Relaxed point defects in AlZn2SiPSe4 (C2221)

Each is one defect in a periodic cell, named by the atoms that it adds and removes. Nearby atoms may have rearranged, and its site needn't be the most stable one. Unless it was free, the lattice is the bulk crystal's, which may come from another functional.

One Se vacancy (Al8P8Se31Si8Zn16, charge +2), relaxed in r2SCAN:
71
Lattice="11.0603 0 0 5.5301 0 10.6145 -2.7651 -13.8186 0" pbc="T T T"
Se -1.272 -8.359 0.044
P 1.296 -0.032 0.028
Se 4.273 -8.346 0.072
Se 6.905 -11.082 0.214
Si 8.306 -12.513 1.329
Al 2.746 -6.922 1.319
Al 8.308 -6.937 1.32
Zn 0.004 -4.058 1.342
Zn 5.534 -4.075 1.339
Zn 2.765 -1.36 1.318
Zn 8.346 -1.339 1.364
Si 3.049 -12.868 1.648
Se 4.132 -11.111 2.44
Se 9.784 -11.112 2.391
Se 1.292 -8.399 2.541
Se 6.829 -8.359 2.583
P 6.996 -13.797 2.659
Se 4.049 -5.465 2.702
Se 9.597 -5.466 2.711
P 4.198 -0.062 2.708
Se 1.403 -2.707 2.868
Se 6.942 -2.721 2.856
Zn 8.353 -9.75 3.922
Zn -0.026 -12.503 4
Zn 5.579 -12.531 4.047
Zn 2.717 -9.729 4.019
Al 5.529 -6.878 3.966
Al 11.074 -6.897 3.952
Si 5.545 -1.353 4.049
Si 11.056 -1.279 3.993
Se 4.103 -2.74 5.144
Se 9.638 -2.688 5.122
Se 12.524 -5.463 5.229
Se 6.986 -5.417 5.203
P 4.066 -13.814 5.326
P 9.601 -13.817 5.321
Se 4.232 -8.354 5.357
Se 9.771 -8.351 5.357
Se 1.317 -11.096 5.496
Se 6.927 -11.064 5.491
Si 2.717 -12.527 6.614
Si 8.295 -12.513 6.626
Al 2.758 -6.924 6.619
Al 8.291 -6.879 6.56
Zn 11.056 -4.056 6.615
Zn 5.534 -4.071 6.651
Zn 8.3 -1.298 6.663
Zn 13.811 -1.303 6.651
Se 4.128 -11.064 7.7
Se 9.707 -11.147 7.823
Se 6.773 -8.312 7.811
Se 12.348 -8.344 7.895
P 7.006 -13.782 7.994
Se 4.044 -5.451 8.013
Se 9.584 -5.454 8.002
P 4.214 -0.008 7.969
Se 6.931 -2.714 8.17
Se 12.447 -2.709 8.166
Zn 8.572 -9.345 8.923
Zn 5.22 -12.729 9.004
Zn 11.131 -12.509 9.338
Zn 13.814 -9.726 9.29
Al 5.518 -6.847 9.289
Al 11.094 -6.836 9.278
Si 5.51 -1.312 9.295
Si 11.026 -1.329 9.306
Se 9.637 -2.746 10.422
Se 15.16 -2.735 10.419
Se 7.004 -5.446 10.546
Se 12.553 -5.438 10.564
P 12.371 -0.007 10.602

One Se vacancy (Al8P8Se31Si8Zn16, charge -2), loosely relaxed in r2SCAN:
71
Lattice="11.0603 0 0 5.5301 0 10.6145 -2.7651 -13.8186 0" pbc="T T T"
Se -1.314 -8.362 0.018
P 6.866 -0.019 0.074
Se 6.914 -11.127 0.196
Si 2.59 -12.473 1.216
Si 8.372 -12.522 1.301
Al 2.758 -7.003 1.271
Al 8.276 -6.959 1.295
Zn 0.033 -4.013 1.316
Zn 5.532 -4.018 1.33
Zn 8.333 -1.294 1.342
Zn 2.806 -1.242 1.325
Se 4.154 -11.127 2.444
Se 9.798 -11.105 2.425
P 7.045 -13.798 2.644
Se 1.279 -8.393 2.571
Se 6.829 -8.379 2.596
Se 4.049 -5.501 2.658
Se 9.594 -5.465 2.66
P 4.285 -0.054 2.692
Se 1.438 -2.695 2.84
Se 6.968 -2.739 2.861
Zn 5.516 -12.509 3.94
Zn 2.765 -9.838 3.948
Al 11.051 -6.9 3.944
Zn 0.045 -12.58 3.96
Zn 8.34 -9.815 3.955
Al 5.511 -6.894 3.966
Si 5.547 -1.315 4.009
Si 11.101 -1.265 3.982
Se 9.678 -2.657 5.134
Se 12.498 -5.468 5.24
Se 6.977 -5.438 5.216
Se 4.148 -2.758 5.159
Se 4.189 -8.348 5.341
Se 9.749 -8.34 5.348
P 6.854 0.001 5.311
P 12.413 -0.015 5.326
Se 1.305 -11.107 5.482
Se 6.955 -11.149 5.484
Si 2.753 -12.505 6.603
Al 2.739 -6.933 6.637
Al 8.265 -6.911 6.611
Si 8.355 -12.551 6.674
Zn 5.556 -4.036 6.674
Zn 11.075 -4.014 6.652
Zn 13.872 -1.312 6.663
Zn 8.341 -1.21 6.694
Se 4.163 -11.131 7.712
Se 6.787 -8.288 7.832
Se 9.622 -11.082 7.872
Se 12.346 -8.372 7.904
P 1.487 -13.795 7.968
P 7.02 -13.76 8.049
Se 9.595 -5.465 7.993
Se 4.031 -5.437 8.019
Se 6.991 -2.679 8.163
Se 12.506 -2.724 8.177
Zn 13.839 -9.838 9.237
Al 5.516 -6.882 9.245
Zn 11.024 -12.552 9.304
Zn 7.571 -10.275 9.315
Al 10.949 -6.989 9.301
Si 11.123 -1.254 9.314
Si 5.656 -1.174 9.29
Zn 5.936 -12.052 9.475
Se 9.685 -2.694 10.41
Se 15.297 -2.624 10.408
Se 9.548 -8.486 10.534
P 4.249 -13.654 10.563
Se 6.977 -5.476 10.557
Se 12.44 -5.533 10.551

One Se vacancy (Al8P8Se31Si8Zn16, charge +1, atomic moments summing to 0.4 μB), relaxed in r2SCAN:
71
Lattice="11.0603 0 0 5.5301 0 10.6145 -2.7651 -13.8186 0" pbc="T T T"
Se -1.277 -8.365 0.049
P 1.3 -0.034 0.034
P 6.85 -0.032 0.046
Se 4.273 -8.351 0.068
Se 6.899 -11.107 0.206
Si 8.301 -12.526 1.337
Al 2.751 -6.933 1.327
Al 8.307 -6.94 1.326
Zn 0.009 -4.039 1.34
Zn 5.536 -4.032 1.34
Si 2.782 -12.621 1.409
Zn 2.79 -1.321 1.354
Zn 8.321 -1.334 1.363
Se 4.153 -11.111 2.447
Se 9.781 -11.117 2.389
Se 1.303 -8.402 2.56
Se 6.843 -8.367 2.595
P 6.99 -13.806 2.665
Se 4.063 -5.468 2.694
Se 9.608 -5.469 2.708
P 4.217 -0.043 2.711
Se 1.407 -2.71 2.872
Se 6.948 -2.73 2.878
Zn 8.348 -9.797 3.931
Zn -0.006 -12.523 3.984
Zn 5.52 -12.514 3.987
Zn 2.758 -9.795 3.981
Al 5.53 -6.886 3.969
Al 11.078 -6.904 3.957
Si 5.534 -1.324 4.019
Si 11.061 -1.276 3.993
Se 4.115 -2.734 5.143
Se 9.644 -2.686 5.126
Se 12.519 -5.465 5.242
Se 6.986 -5.432 5.218
P 9.606 -13.814 5.321
Se 4.222 -8.358 5.347
Se 9.765 -8.362 5.35
P 6.833 0.001 5.321
Se 1.329 -11.102 5.505
Se 6.914 -11.089 5.485
Si 2.726 -12.538 6.618
Si 8.29 -12.517 6.622
Al 2.763 -6.93 6.619
Al 8.299 -6.892 6.568
Zn 5.534 -4.052 6.648
Zn 11.067 -4.026 6.627
Zn 13.82 -1.305 6.648
Zn 8.3 -1.285 6.66
Se 4.134 -11.07 7.718
Se 9.718 -11.152 7.808
Se 6.784 -8.326 7.825
Se 12.353 -8.345 7.9
P 7.012 -13.785 7.998
Se 4.058 -5.462 8.013
Se 9.594 -5.456 7.999
P 4.216 -0.009 7.978
Se 6.947 -2.717 8.168
Se 12.459 -2.701 8.174
Zn 8.572 -9.39 8.937
Zn 5.253 -12.716 9.041
Zn 13.807 -9.746 9.299
Al 5.522 -6.859 9.297
Al 11.093 -6.839 9.282
Si 5.521 -1.315 9.295
Si 11.064 -1.293 9.329
Zn 11.077 -12.56 9.355
Se 9.643 -2.722 10.42
Se 15.175 -2.734 10.422
Se 7.005 -5.456 10.556
Se 12.546 -5.44 10.574

One Se vacancy (Al8P8Se31Si8Zn16, charge -1, atomic moments summing to 0.6 μB), relaxed in r2SCAN:
71
Lattice="11.0603 0 0 5.5301 0 10.6145 -2.7651 -13.8186 0" pbc="T T T"
Se -1.312 -8.358 0.045
P 6.859 0 0.031
Se 6.921 -11.106 0.201
Si 2.646 -12.471 1.199
Si 8.368 -12.514 1.303
Al 2.752 -6.993 1.283
Al 8.269 -6.953 1.31
Zn 0.017 -4.019 1.315
Zn 5.533 -4.031 1.326
Zn 2.791 -1.261 1.315
Zn 8.324 -1.284 1.342
Se 4.123 -11.101 2.417
Se 9.793 -11.093 2.42
P 7.043 -13.795 2.638
Se 1.264 -8.382 2.575
Se 6.82 -8.383 2.594
P 4.26 -0.004 2.642
Se 4.053 -5.496 2.666
Se 9.583 -5.457 2.673
Se 1.429 -2.691 2.836
Se 6.967 -2.725 2.856
Zn 5.516 -12.502 3.919
Zn 8.338 -9.8 3.948
Zn 0.046 -12.542 3.965
Zn 2.748 -9.795 3.959
Al 5.512 -6.899 3.971
Al 11.036 -6.894 3.96
Si 5.553 -1.277 3.968
Si 11.093 -1.267 3.985
Se 4.153 -2.715 5.11
Se 9.672 -2.666 5.132
Se 12.499 -5.469 5.243
P 4.093 -13.798 5.292
Se 6.974 -5.478 5.261
P 12.419 -0.005 5.314
Se 4.2 -8.356 5.351
Se 9.754 -8.362 5.359
Se 1.338 -11.101 5.513
Se 6.935 -11.134 5.466
Si 2.787 -12.504 6.626
Si 8.336 -12.547 6.635
Al 8.261 -6.971 6.649
Al 2.74 -6.937 6.637
Zn 5.539 -4.026 6.652
Zn 11.064 -4.037 6.652
Zn 13.873 -1.308 6.652
Zn 8.315 -1.231 6.663
Se 4.201 -11.11 7.755
Se 9.606 -11.089 7.865
Se 6.783 -8.374 7.903
Se 12.344 -8.376 7.902
P 1.492 -13.791 7.964
P 7.016 -13.774 8.008
Se 9.584 -5.488 8.003
Se 4.043 -5.446 8.012
Se 6.98 -2.684 8.151
Se 12.496 -2.718 8.167
Zn 11.058 -12.523 9.298
Zn 13.843 -9.8 9.252
Al 10.959 -6.99 9.304
Al 5.513 -6.892 9.264
Si 11.104 -1.27 9.298
Si 5.643 -1.189 9.281
Zn 7.732 -10.283 9.399
Zn 5.925 -12.169 9.47
Se 9.675 -2.704 10.405
Se 15.275 -2.617 10.406
Se 12.446 -5.53 10.548
P 4.231 -13.675 10.569
Se 9.572 -8.486 10.571
Se 6.974 -5.474 10.557

One P vacancy (Al8P7Se32Si8Zn16, charge +3), relaxed in r2SCAN:
71
Lattice="11.0603 0 0 5.5301 0 10.6145 -2.7651 -13.8186 0" pbc="T T T"
P 4.041 -13.817 0.001
Se 6.893 -11.118 0.124
Se 4.267 -8.357 0.067
Se -1.25 -8.337 0.094
Se 1.333 -11.068 0.251
Si 2.778 -12.508 1.332
Al 2.775 -6.955 1.332
Al 8.3 -6.929 1.338
Zn 0.028 -4.2 1.301
Zn 5.534 -4.126 1.314
Zn 8.194 -1.28 1.346
Zn 3.154 -1.58 1.58
Si 7.956 -12.167 1.733
Se 4.174 -11.085 2.455
Se 9.693 -11.042 2.486
Se 1.297 -8.366 2.603
Se 6.82 -8.371 2.578
P 1.488 -13.749 2.709
Se 4.054 -5.467 2.717
Se 9.586 -5.451 2.727
Se 1.343 -2.651 2.727
P 9.709 -0.028 2.681
Se 6.92 -2.729 2.848
Zn 0.014 -12.479 4.034
Zn 5.481 -12.462 4.016
Zn 2.779 -9.726 4.001
Al 5.522 -6.904 3.973
Al 11.077 -6.874 3.984
Si 5.555 -1.28 3.996
Si 11.082 -1.272 4.003
Zn 8.263 -9.632 4.075
Se 4.121 -2.705 5.084
Se 9.682 -2.729 5.072
Se 7.037 -5.482 5.197
Se 12.557 -5.443 5.224
P 9.628 -13.802 5.291
P 6.865 -0.012 5.322
Se 4.256 -8.37 5.393
Se 9.811 -8.347 5.408
Se 1.385 -11.088 5.537
Se 6.892 -11.107 5.517
Zn 5.487 -4.194 6.516
Si 2.788 -12.541 6.611
Si 8.312 -12.537 6.616
Al 2.76 -6.935 6.619
Al 8.307 -6.929 6.643
Zn 11.078 -4.087 6.614
Zn 13.773 -1.355 6.596
Zn 8.316 -1.335 6.58
Se 9.676 -11.094 7.771
P 1.408 -13.79 7.924
Se 4.111 -11.157 7.882
Se 6.824 -8.363 7.883
Se 12.343 -8.354 7.892
P 9.781 -0.066 7.91
Se 4.055 -5.463 8.017
Se 9.592 -5.438 8.014
Se 6.924 -2.775 8.103
Se 12.476 -2.735 8.163
Si 5.2 -1.639 8.88
Zn 5.911 -12.237 9.035
Zn 10.96 -12.541 9.267
Zn 8.299 -9.694 9.303
Zn 13.859 -9.605 9.304
Al 5.547 -6.882 9.27
Al 11.062 -6.865 9.282
Si 11.077 -1.308 9.282
Se 9.631 -2.75 10.358
Se 7.046 -5.474 10.523
Se 12.556 -5.459 10.545
Se 15.182 -2.692 10.48

One P vacancy (Al8P7Se32Si8Zn16, charge -3), relaxed in r2SCAN:
71
Lattice="11.0603 0 0 5.5301 0 10.6145 -2.7651 -13.8186 0" pbc="T T T"
Se -1.301 -8.359 0.027
Se 4.217 -8.352 0.03
Se 1.369 -11.134 0.205
Se 6.862 -11.105 0.226
Zn 2.615 -0.826 0.898
Si 8.468 -12.766 1.047
Si 2.784 -12.527 1.331
Al 8.312 -6.955 1.332
Al 2.759 -6.937 1.323
Zn 5.54 -3.977 1.321
Zn -0.044 -3.932 1.284
Zn 8.351 -1.305 1.319
Se 4.198 -11.097 2.474
Se 9.683 -11.08 2.499
P 1.452 -13.809 2.611
P 6.975 -13.745 2.618
Se 1.311 -8.359 2.617
Se 6.855 -8.367 2.622
Se 1.43 -2.433 2.576
Se 4.088 -5.478 2.691
Se 9.624 -5.462 2.691
Se 6.942 -2.693 2.863
Zn 0.007 -12.47 3.936
Si 11.041 -1.201 3.893
Zn 5.531 -12.542 4.001
Zn 8.317 -9.865 4.01
Zn 2.764 -9.842 3.986
Al 5.538 -6.906 3.978
Al 11.061 -6.883 3.984
Si 5.512 -1.247 3.954
Se 4.084 -2.698 5.044
Se 9.699 -2.685 5.063
Se 12.524 -5.443 5.242
P 9.593 -13.789 5.271
Se 6.974 -5.472 5.25
P 6.834 -0.019 5.333
Se 4.227 -8.38 5.37
Se 9.753 -8.33 5.376
Se 1.415 -11.125 5.558
Se 6.857 -11.113 5.561
Al 2.771 -6.928 6.619
Al 8.293 -6.913 6.64
Zn 11.063 -3.975 6.625
Zn 5.536 -3.94 6.607
Zn 13.806 -1.275 6.595
Si 2.75 -12.616 6.713
Si 8.272 -12.573 6.655
Zn 8.284 -1.343 6.68
Se 9.69 -11.12 7.75
Se 12.388 -8.354 7.902
Se 6.845 -8.342 7.921
Se 4.075 -5.458 7.975
Se 9.619 -5.452 8.008
P 4.19 -0.069 7.964
P 9.732 -0.005 8.004
Se 4.193 -11.4 8.058
Se 6.904 -2.732 8.131
Se 12.495 -2.719 8.142
Zn 11.111 -12.508 9.281
Zn 8.276 -9.858 9.293
Zn 13.783 -9.87 9.318
Al 5.524 -6.867 9.282
Al 11.074 -6.886 9.285
Si 11.074 -1.288 9.278
Si 5.677 -1.032 9.525
Zn 5.342 -13.014 9.737
Se 9.679 -2.689 10.426
Se 15.162 -2.701 10.367
P 9.626 -13.817 10.61
Se 6.977 -5.459 10.582
Se 12.53 -5.479 10.583

One P vacancy (Al8P7Se32Si8Zn16, charge +1), relaxed in r2SCAN:
71
Lattice="11.0603 0 0 5.5301 0 10.6145 -2.7651 -13.8186 0" pbc="T T T"
P 4.093 -13.816 0.004
Se -1.297 -8.361 0.077
Se 4.238 -8.351 0.055
Se 6.856 -11.154 0.18
Se 1.36 -11.079 0.231
Si 8.22 -12.773 1.096
Si 2.8 -12.531 1.319
Al 2.755 -6.939 1.329
Al 8.289 -6.936 1.336
Zn -0.053 -4.078 1.263
Zn 5.535 -4.087 1.342
Zn 8.238 -1.346 1.383
Zn 3.127 -1.579 1.579
Se 9.657 -11.302 2.267
Se 4.17 -11.092 2.456
Se 1.284 -8.364 2.586
Se 6.821 -8.358 2.597
P 9.724 -0.042 2.633
P 1.513 -13.778 2.705
Se 4.055 -5.468 2.718
Se 9.581 -5.448 2.71
Se 1.357 -2.682 2.759
Se 6.909 -2.742 2.885
Zn -0.043 -12.507 3.942
Zn 8.326 -9.866 3.856
Zn 5.531 -12.511 3.952
Zn 2.761 -9.741 3.987
Al 5.539 -6.875 4.005
Al 11.052 -6.885 3.971
Si 5.561 -1.283 4.032
Si 11.039 -1.276 3.978
Se 9.65 -2.711 5.119
Se 12.525 -5.459 5.239
Se 4.14 -2.697 5.15
P 4.102 -13.802 5.326
Se 9.744 -8.395 5.302
Se 6.978 -5.432 5.305
P 12.39 -0.017 5.286
Se 4.239 -8.355 5.384
Se 1.353 -11.102 5.485
Se 6.908 -11.12 5.46
Si 2.739 -12.542 6.627
Si 8.32 -12.537 6.585
Al 8.293 -6.963 6.606
Al 2.768 -6.919 6.637
Zn 11.063 -4.06 6.628
Zn 5.557 -3.966 6.741
Zn 8.266 -1.308 6.67
Zn 13.821 -1.305 6.654
Se 9.664 -11.076 7.735
Se 4.117 -11.133 7.84
Se 6.808 -8.365 7.891
Se 12.35 -8.352 7.892
P 9.807 -0.04 7.918
P 1.411 -13.769 7.975
Se 9.585 -5.477 7.992
Se 4.064 -5.44 8.035
Se 12.477 -2.722 8.165
Se 6.894 -2.515 8.33
Zn 5.875 -12.241 9.031
Zn 11.001 -12.462 9.243
Zn 8.295 -9.723 9.276
Zn 13.777 -9.731 9.337
Al 5.52 -6.888 9.285
Al 11.059 -6.875 9.277
Si 11.101 -1.286 9.3
Si 5.449 -1.048 9.49
Se 9.658 -2.743 10.375
Se 15.146 -2.647 10.426
Se 6.995 -5.464 10.544
Se 12.528 -5.457 10.56

One P vacancy (Al8P7Se32Si8Zn16, charge -1), relaxed in r2SCAN:
71
Lattice="11.0603 0 0 5.5301 0 10.6145 -2.7651 -13.8186 0" pbc="T T T"
P 4.09 -13.812 0
Se 4.173 -8.4 0.037
Se 1.219 -11.318 0.108
Se -1.314 -8.335 0.06
Se 7.164 -11.364 0.26
Si 2.732 -12.534 1.304
Al 2.744 -6.939 1.307
Al 8.27 -6.91 1.318
Zn 0.021 -3.945 1.276
Zn 5.432 -3.941 1.303
Zn 8.403 -1.232 1.299
Zn 2.301 -0.677 1.301
Si 8.691 -12.707 1.506
Se 4.171 -11.093 2.396
Se 9.774 -10.992 2.631
Se 1.281 -8.35 2.588
Se 6.831 -8.376 2.581
P 1.418 -13.758 2.661
P 7.051 -13.778 2.711
Se 4.048 -5.474 2.689
Se 9.614 -5.42 2.652
Se 1.441 -2.538 2.738
Se 6.945 -2.682 2.797
Zn 2.772 -9.786 3.935
Si 5.509 -1.273 3.924
Zn 5.541 -12.487 3.957
Al 5.517 -6.908 3.952
Al 11.047 -6.857 3.964
Si 11.055 -1.285 4.015
Zn 0.031 -12.459 4.078
Zn 8.273 -9.755 4.05
Se 4.093 -2.706 5.047
Se 9.697 -2.786 5.079
Se 6.983 -5.493 5.219
P 6.848 -0.001 5.249
Se 12.52 -5.46 5.267
P 9.594 -13.816 5.353
Se 4.22 -8.375 5.36
Se 9.764 -8.31 5.387
Se 1.405 -11.043 5.544
Se 6.87 -11.099 5.554
Zn 5.494 -4.051 6.548
Zn 8.327 -1.363 6.539
Si 2.772 -12.541 6.594
Al 2.752 -6.957 6.647
Zn 13.825 -1.319 6.647
Si 8.267 -12.543 6.687
Al 8.283 -6.916 6.656
Zn 11.09 -4.024 6.688
Se 9.696 -11.13 7.813
Se 4.212 -11.276 7.873
Se 6.81 -8.348 7.912
P 4.285 -0.041 7.894
Se 12.386 -8.399 7.957
Se 4.051 -5.452 7.997
Se 9.603 -5.456 8.04
Se 7.001 -2.83 7.979
P 9.703 -0.054 7.956
Se 12.485 -2.718 8.233
Si 5.911 -1.119 9.106
Zn 5.046 -13.144 9.309
Zn 11.165 -12.584 9.304
Zn 8.184 -9.878 9.312
Zn 13.86 -9.865 9.337
Al 5.514 -6.867 9.288
Al 11.036 -6.92 9.299
Si 11.032 -1.272 9.306
Se 15.439 -2.466 10.342
Se 9.525 -2.493 10.504
Se 12.451 -5.45 10.577
Se 6.987 -5.445 10.551

One P vacancy (Al8P7Se32Si8Zn16, charge +2, atomic moments summing to 0.4 μB), relaxed in r2SCAN:
71
Lattice="11.0603 0 0 5.5301 0 10.6145 -2.7651 -13.8186 0" pbc="T T T"
Se 4.247 -8.357 0.057
Se -1.274 -8.348 0.08
Se 1.339 -11.081 0.24
Se 6.849 -11.098 0.163
Si 2.787 -12.521 1.325
Al 2.765 -6.948 1.33
Al 8.294 -6.935 1.338
Zn -0.02 -4.14 1.28
Zn 5.537 -4.091 1.331
Zn 8.245 -1.304 1.341
Si 8.118 -12.381 1.492
Zn 3.119 -1.57 1.567
Se 4.171 -11.084 2.453
Se 9.683 -11.084 2.459
Se 1.291 -8.365 2.595
Se 6.819 -8.371 2.585
P 1.488 -13.759 2.702
Se 4.059 -5.469 2.712
Se 9.585 -5.457 2.721
Se 1.348 -2.671 2.74
P 9.706 -0.016 2.678
Se 6.924 -2.717 2.856
Zn -0.008 -12.481 4.006
Zn 5.493 -12.47 4.001
Zn 2.771 -9.728 3.996
Zn 8.273 -9.705 4.025
Al 5.529 -6.896 3.981
Al 11.069 -6.878 3.981
Si 5.552 -1.278 4.004
Si 11.065 -1.271 3.983
Se 4.119 -2.703 5.094
Se 9.679 -2.724 5.086
Se 7.01 -5.467 5.234
Se 12.549 -5.45 5.229
P 9.62 -13.816 5.289
P 6.863 -0.002 5.323
Se 4.252 -8.365 5.391
Se 9.788 -8.357 5.381
Se 1.375 -11.09 5.518
Se 6.888 -11.111 5.51
Si 2.761 -12.546 6.622
Si 8.309 -12.54 6.609
Al 2.765 -6.93 6.628
Al 8.3 -6.934 6.635
Zn 5.504 -4.106 6.586
Zn 11.076 -4.08 6.621
Zn 8.291 -1.345 6.609
Zn 13.789 -1.342 6.606
Se 9.675 -11.1 7.76
P 1.406 -13.807 7.925
Se 4.111 -11.147 7.863
Se 6.82 -8.361 7.887
Se 12.346 -8.349 7.894
P 9.781 -0.064 7.911
Se 4.058 -5.454 8.021
Se 9.591 -5.449 8.013
Se 6.921 -2.736 8.14
Se 12.48 -2.73 8.163
Zn 5.872 -12.257 9.041
Si 5.393 -1.397 9.141
Zn 11.008 -12.523 9.255
Zn 8.294 -9.722 9.286
Zn 13.817 -9.667 9.316
Al 5.535 -6.883 9.276
Al 11.06 -6.869 9.283
Si 11.087 -1.299 9.288
Se 9.639 -2.744 10.366
Se 15.152 -2.707 10.433
Se 7.02 -5.47 10.536
P 9.598 -13.817 10.613
Se 12.54 -5.457 10.559

One P vacancy (Al8P7Se32Si8Zn16, charge -2, atomic moments summing to 0.5 μB), loosely relaxed in r2SCAN:
71
Lattice="11.0603 0 0 5.5301 0 10.6145 -2.7651 -13.8186 0" pbc="T T T"
Se -1.296 -8.356 0.011
Se 4.233 -8.35 0.018
Se 1.346 -11.17 0.199
Se 6.813 -11.019 0.227
Zn 2.834 -1.028 1.093
Si 2.796 -12.473 1.296
Si 8.402 -12.403 1.292
Al 2.778 -6.939 1.304
Al 8.324 -6.943 1.315
Zn 0.019 -3.953 1.281
Zn 5.555 -3.98 1.307
Zn 8.39 -1.243 1.271
Se 4.218 -11.089 2.487
P 1.5 -13.749 2.642
P 7.021 -13.711 2.609
Se 9.715 -10.956 2.581
Se 1.32 -8.351 2.599
Se 6.868 -8.363 2.608
Se 4.097 -5.469 2.675
Se 9.642 -5.443 2.665
Se 1.455 -2.508 2.657
Se 6.98 -2.663 2.816
Si 5.553 -1.248 3.948
Si 11.086 -1.194 3.895
Zn 0.034 -12.451 3.987
Zn 5.551 -12.513 4.007
Zn 2.785 -9.804 3.974
Al 5.545 -6.904 3.957
Al 11.075 -6.87 3.967
Zn 8.263 -9.795 4.096
Se 4.105 -2.699 5.005
Se 9.713 -2.659 5.038
Se 7.005 -5.479 5.21
Se 12.541 -5.434 5.227
P 9.596 -13.767 5.268
P 6.863 -0.014 5.324
Se 4.247 -8.367 5.368
Se 9.777 -8.317 5.383
Se 1.449 -11.101 5.568
Se 6.84 -11.11 5.597
Zn 5.512 -4.019 6.519
Zn 13.77 -1.314 6.541
Al 2.779 -6.923 6.609
Al 8.307 -6.908 6.643
Zn 11.082 -3.971 6.602
Si 2.779 -12.612 6.705
Si 8.265 -12.578 6.689
Zn 8.377 -1.285 6.661
Se 9.708 -11.116 7.751
Se 12.403 -8.356 7.889
Se 6.863 -8.345 7.912
P 4.16 -0.097 7.883
Se 4.086 -5.449 7.964
Se 9.639 -5.436 7.995
Se 6.954 -2.819 8.007
P 6.949 -13.762 8.052
Se 12.503 -2.72 8.139
Se 4.191 -11.569 8.21
Si 5.636 -1.292 9.167
Si 11.086 -1.236 9.232
Zn 11.124 -12.522 9.271
Zn 8.266 -9.88 9.324
Zn 13.816 -9.867 9.277
Al 5.539 -6.875 9.263
Al 11.086 -6.884 9.271
Zn 4.178 -13.393 10.163
Se 9.693 -2.677 10.384
Se 15.224 -2.696 10.35
P 9.643 -13.802 10.601
Se 6.997 -5.458 10.558
Se 12.542 -5.464 10.562

One Zn vacancy (Al8P8Se32Si8Zn15, charge -2), relaxed in r2SCAN:
71
Lattice="11.0603 0 0 5.5301 0 10.6145 -2.7651 -13.8186 0" pbc="T T T"
Se 4.214 -8.378 0.037
Se 6.933 -5.454 0.019
P 1.318 -0.006 0.007
Se -1.288 -8.371 0.06
Se 1.357 -11.111 0.186
Se 6.896 -11.104 0.195
Si 2.761 -12.543 1.323
Si 8.297 -12.541 1.324
Al 8.243 -6.918 1.265
Zn 0.012 -4.049 1.332
Zn 2.856 -1.315 1.268
Al 2.81 -6.937 1.397
Zn 8.219 -1.318 1.379
Se 4.162 -11.116 2.468
Se 9.702 -11.112 2.457
Se 1.284 -8.393 2.607
Se 6.832 -8.368 2.601
Se 4.116 -5.455 2.627
P 9.749 -0.004 2.645
P 1.472 -13.813 2.667
Se 9.6 -5.486 2.688
Se 1.428 -2.685 2.831
Se 6.876 -2.705 2.828
Al 5.464 -6.859 3.913
Zn 0.016 -12.521 3.97
Zn 5.535 -12.523 3.987
Zn 2.765 -9.774 4.001
Zn 8.293 -9.753 3.96
Al 11.063 -6.887 3.97
Si 5.585 -1.305 3.958
Si 11.062 -1.292 3.971
Se 4.122 -2.693 5.102
Se 9.66 -2.72 5.109
Se 6.969 -5.48 5.247
P 4.075 -13.808 5.319
Se 12.525 -5.468 5.255
P 12.379 0 5.291
Se 4.242 -8.37 5.374
Se 9.761 -8.356 5.364
Se 1.361 -11.112 5.521
Se 6.904 -11.093 5.492
Si 2.772 -12.54 6.644
Si 8.294 -12.54 6.613
Al 2.762 -6.949 6.634
Al 8.295 -6.918 6.631
Zn 5.527 -4.024 6.611
Zn 8.3 -1.299 6.632
Zn 13.832 -1.303 6.634
Zn 11.071 -4.031 6.657
Se 9.692 -11.11 7.747
Se 4.164 -11.107 7.78
P 6.999 -13.813 7.943
Se 6.83 -8.351 7.899
Se 12.345 -8.364 7.9
P 1.459 -13.815 7.974
Se 4.067 -5.467 8.007
Se 9.607 -5.473 8.02
Se 6.94 -2.716 8.163
Se 12.467 -2.681 8.164
Zn 5.535 -12.536 9.278
Zn 11.053 -12.514 9.292
Zn 8.293 -9.777 9.28
Zn 13.822 -9.748 9.284
Al 5.528 -6.885 9.297
Si 5.531 -1.293 9.301
Si 11.011 -1.296 9.324
Al 11.11 -6.857 9.352
Se 9.727 -2.715 10.441
Se 15.18 -2.698 10.439
P 9.605 -13.803 10.606
Se 6.996 -5.496 10.584
